Relaxed crystal structures

NdPO4 (P21/c), relaxed in r2SCAN:
{"group": "P2_1/c", "cell": {"a": 6.405, "b": 6.981, "c": 8.149, "beta": 126.15}, "sites": [["Nd", "4e", 0.183, 0.1575, 0.2827], ["P", "4e", 0.3097, 0.6623, 0.1968], ["O", "4e", 0.1175, 0.6678, 0.6188], ["O", "4e", 0.1922, 0.505, 0.251], ["O", "4e", 0.3355, 0.6048, 0.0272], ["O", "4e", 0.4132, 0.2127, 0.1254]]}

P4O10 (I-43m), relaxed in r2SCAN:
{"group": "I-43m", "cell": {"a": 7.845}, "sites": [["P", "8c", 0.1265, 0.1265, 0.1265], ["O", "8c", 0.2322, 0.2322, 0.2322], ["O", "12e", 0.2246, 0, 0]]}

P4O10 (C2221), relaxed in r2SCAN:
{"group": "C222_1", "cell": {"a": 4.422, "b": 13.386, "c": 6.623}, "sites": [["P", "8c", 0.26, 0.0955, 0.1045], ["O", "4a", 0.1099, 0, 0], ["O", "4b", 0, 0.1308, 0.25], ["O", "4b", 0, 0.5419, 0.25], ["O", "8c", 0.383, 0.1705, 0.9727]]}

P4O10 (C2), relaxed in B3LYP:
{"group": "C2", "cell": {"a": 8.31, "b": 4.509, "c": 6.148, "beta": 119.77}, "sites": [["P", "4c", 0.2064, 0, 0.1188], ["O", "2a", 0, 0.8775, 0], ["O", "4c", 0.3107, 0.7163, 0.0985], ["O", "4c", 0.2869, 0.1316, 0.3635]]}
